Relaxed structures: Fm-3m GeTe(110) on F-43m TiPtSn(110)

1 cell of GeTe(110) on 1 of TiPtSn(110), with [1-10] along [1-10]; the film is strained by +3.9% and +3.9% in the plane and −2.0% along its normal. The learned potential PET-MAD placed the film on the substrate, for up to three pairs of terminations. DFT then relaxed up to 6 Å on each side of the interface, with the rest of the substrate held and the rest of the film rigid, and the same atoms of each slab alone.

The interface (11 Ge, 11 Pt, 11 Sn, 11 Te and 11 Ti atoms), relaxed in r2SCAN+rVV10:
55
Lattice="4.3688 0 0 0 6.1785 0 0 0 60.48" pbc="T T F"
Sn 0.004 2.91 7.747
Pt 2.188 4.555 8.105
Ti 0.003 6.031 8.103
Pt 4.367 1.533 10.143
Ti 2.186 3.078 10.101
Sn 2.184 0.023 10.178
Sn 0 3.086 12.314
Pt 2.183 4.632 12.321
Ti 0.001 6.177 12.335
Sn 2.184 0 14.495
Pt 0 1.545 14.495
Ti 2.184 3.089 14.495
Ti 0 0 16.68
Sn 0 3.089 16.68
Pt 2.184 4.634 16.68
Sn 2.184 0 18.864
Pt 0 1.545 18.864
Ti 2.184 3.089 18.864
Ti 0 0 21.048
Sn 0 3.089 21.048
Pt 2.184 4.634 21.048
Sn 2.184 0 23.233
Pt 0 1.545 23.233
Ti 2.184 3.089 23.233
Ti 0 0.005 25.41
Sn 0 3.097 25.409
Pt 2.184 4.64 25.413
Sn 2.183 0.028 27.571
Pt 4.368 1.549 27.583
Ti 2.186 3.108 27.596
Pt 2.193 4.62 29.677
Ti 4.366 0.082 29.831
Sn 0.022 3 29.847
Te 2.156 0.177 31.808
Ge 2.296 3.038 31.79
Te 0.018 3.404 34.094
Ge 0.02 6.147 34.192
Ge 2.247 3.17 36.042
Te 2.189 0.305 36.078
Ge 0 0.246 38.235
Te 0 3.335 38.235
Te 2.184 0.246 40.295
Ge 2.184 3.335 40.295
Ge 0 0.246 42.355
Te 0 3.335 42.355
Te 2.184 0.246 44.415
Ge 2.184 3.335 44.415
Ge 0 0.246 46.475
Te 0 3.335 46.475
Ge 2.185 3.602 48.405
Te 2.184 0.14 48.477
Te 0.005 3.237 50.736
Ge 0.004 0.367 50.91
Ge 2.189 3.572 52.521
Te 2.184 0.117 52.733

The strained slab of Fm-3m GeTe(110) alone (11 Ge and 11 Te atoms), relaxed in r2SCAN+rVV10:
22
Lattice="4.3688 0 0 0 6.1785 0 0 0 34.56" pbc="T T F"
Te 2.178 0.093 6.939
Ge 2.18 3.593 7.129
Ge 4.363 0.352 8.771
Te 4.365 3.225 8.919
Te 2.178 0.107 11.135
Ge 2.178 3.588 11.223
Ge 4.362 0.206 13.163
Te 4.362 3.295 13.163
Te 2.178 0.206 15.223
Ge 2.178 3.295 15.223
Ge 4.362 0.206 17.283
Te 4.362 3.295 17.283
Te 2.178 0.206 19.343
Ge 2.178 3.295 19.343
Ge 4.362 0.206 21.402
Te 4.362 3.295 21.402
Ge 2.179 3.562 23.332
Te 2.177 0.1 23.405
Te 4.367 3.196 25.664
Ge 4.367 0.327 25.838
Ge 2.183 3.532 27.449
Te 2.178 0.077 27.661
